Relaxed surfaces of NiTiO3 (R-3)

Miller indices refer to the conventional cell with roughly a = 5.0 Å, c = 13.8 Å. A slab's termination, or an adsorbate's site, needn't be the most stable one. Unless it was free, the lattice is the bulk crystal's, which may come from another functional.

A (10-14) slab with H2O added as an adsorbate (H2Ni12O37Ti12), relaxed in r2SCAN with the first 18 atoms held:
63
Lattice="5.0247 0 0 0 14.7778 0 0 0 22.6478" pbc="T T F"
O 1.487 1.561 6.171
O 1.487 8.951 6.171
O 4.217 2.662 6.857
O 0.669 6.297 6.937
O 4.217 10.05 6.856
O 0.669 13.685 6.935
Ti 0.173 0.672 7.166
Ti 0.173 8.062 7.166
Ni 0.031 4.388 7.274
Ni 0.031 11.777 7.273
Ti 2.591 2.163 7.458
Ti 2.591 9.551 7.457
O 3.355 0.319 7.764
Ni 2.427 5.938 7.785
O 3.355 7.708 7.765
Ni 2.427 13.327 7.784
O 1.845 3.956 7.87
O 1.844 11.344 7.87
O 0.973 1.246 8.698
O 0.989 8.636 8.688
O 4.041 5.053 8.822
O 4.029 12.455 8.794
O 3.235 2.376 9.538
O 3.25 9.773 9.522
O 1.684 6 9.632
O 1.699 13.405 9.637
Ni 2.525 0.48 9.763
Ti 2.492 4.052 9.846
Ni 2.525 7.852 9.788
Ti 2.516 11.42 9.811
Ni 5.013 9.223 10.346
Ti 5.013 13.036 10.299
Ni 4.993 1.86 10.363
Ti 5.011 5.643 10.366
O 0.806 11.091 10.496
O 0.822 3.677 10.589
O 4.29 7.321 10.612
O 4.288 14.702 10.609
O 3.453 4.665 11.349
O 3.504 12.037 11.326
O 1.545 8.478 11.442
O 1.523 1.016 11.462
O 0.718 5.815 12.276
O 4.201 9.423 12.327
O 0.658 13.138 12.282
O 4.129 1.952 12.365
Ni 0.096 11.152 12.36
Ni 4.956 3.868 12.505
Ti 4.942 0.12 12.647
Ti 4.976 7.57 12.666
Ni 2.47 12.648 12.868
Ti 2.384 1.423 12.962
Ni 2.548 5.341 13.017
Ti 2.37 9.018 12.966
O 1.854 10.808 13.217
O 3.334 7.185 13.311
O 3.274 14.432 13.268
O 1.681 3.295 13.388
O 0.988 0.685 13.974
O 1.027 8.189 13.97
O 3.947 4.481 14.103
H 1.528 3.347 14.34
H 4.43 5.171 14.567
